Relaxed crystal structures

NiHfS2 (P3m1), relaxed in r2SCAN:
{"group": "P3m1", "cell": {"a": 3.672, "c": 5.727}, "sites": [["Hf", "1a", 0, 0, 0], ["S", "1b", "1/3", "2/3", 0.2625], ["S", "1c", "2/3", "1/3", 0.7437], ["Ni", "1c", "2/3", "1/3", 0.3411]]}

Ni2HfS2 (P-3m1), relaxed in r2SCAN:
{"group": "P-3m1", "cell": {"a": 3.706, "c": 5.893}, "sites": [["Hf", "1a", 0, 0, 0], ["S", "2d", "1/3", "2/3", 0.2598], ["Ni", "2d", "2/3", "1/3", 0.3358]]}

NiHfS2 (P21/m), relaxed in r2SCAN:
{"group": "P2_1/m", "cell": {"a": 6.221, "b": 3.699, "c": 5.871, "beta": 89.62}, "sites": [["Hf", "2e", 0.7544, 0.25, -0.0133], ["Ni", "2e", 0.072, 0.25, 0.3387], ["S", "2e", 0.1015, 0.25, 0.7397], ["S", "2e", 0.4203, 0.25, 0.2488]]}

NiGeS (P213), relaxed in r2SCAN:
{"group": "P2_13", "cell": {"a": 5.622}, "sites": [["Ni", "4a", 0.9911, 0.9911, 0.9911], ["Ge", "4a", 0.6172, 0.6172, 0.6172], ["S", "4a", 0.3776, 0.3776, 0.3776]]}

NiGeS (Pmn21), relaxed in r2SCAN:
{"group": "Pmn2_1", "cell": {"a": 3.455, "b": 4.702, "c": 5.599}, "sites": [["Ni", "2a", 0, 0.731, 0.997], ["Ge", "2a", 0, 0.9538, 0.3737], ["S", "2a", 0, 0.5547, 0.6246]]}

NiSnS (Pca21), relaxed in r2SCAN:
{"group": "Pca2_1", "cell": {"a": 5.903, "b": 5.882, "c": 5.884}, "sites": [["Ni", "4a", 0.9806, 0.2811, 0], ["Sn", "4a", 0.6227, 0.8676, 0.6163], ["S", "4a", 0.3735, 0.6218, 0.3659]]}

NiGeS (P21/c), relaxed in r2SCAN:
{"group": "P2_1/c", "cell": {"a": 5.808, "b": 5.619, "c": 5.758, "beta": 104.45}, "sites": [["Ni", "4e", 0.262, 0.0032, 0.265], ["Ge", "4e", 0.1408, 0.8775, 0.8585], ["S", "4e", 0.6528, 0.8707, 0.3433]]}

NiGe2S2 (P21/c), relaxed in r2SCAN:
{"group": "P2_1/c", "cell": {"a": 5.188, "b": 4.943, "c": 6.993, "beta": 107.95}, "sites": [["Ni", "2a", 0, 0, 0], ["Ge", "4e", 0.22, 0.3251, 0.262], ["S", "4e", 0.3223, 0.7002, 0.0849]]}

NiTiS2 (P-4m2), relaxed in r2SCAN:
{"group": "P-4m2", "cell": {"a": 3.813, "c": 5.433}, "sites": [["Ni", "1a", 0, 0, 0], ["Ti", "1b", 0.5, 0.5, 0], ["S", "2g", 0, 0.5, 0.2385]]}

NiTiS2 (P3m1), relaxed in LDA:
{"group": "P3m1", "cell": {"a": 3.507, "c": 5.485}, "sites": [["Ti", "1a", 0, 0, 0], ["S", "1b", "1/3", "2/3", 0.2574], ["S", "1c", "2/3", "1/3", 0.7504], ["Ni", "1c", "2/3", "1/3", 0.3515]]}

NiThS2 (P3m1), relaxed in r2SCAN:
{"group": "P3m1", "cell": {"a": 3.975, "c": 6.001}, "sites": [["Th", "1a", 0, 0, 0], ["S", "1b", "1/3", "2/3", 0.2811], ["S", "1c", "2/3", "1/3", 0.7295], ["Ni", "1c", "2/3", "1/3", 0.3428]]}
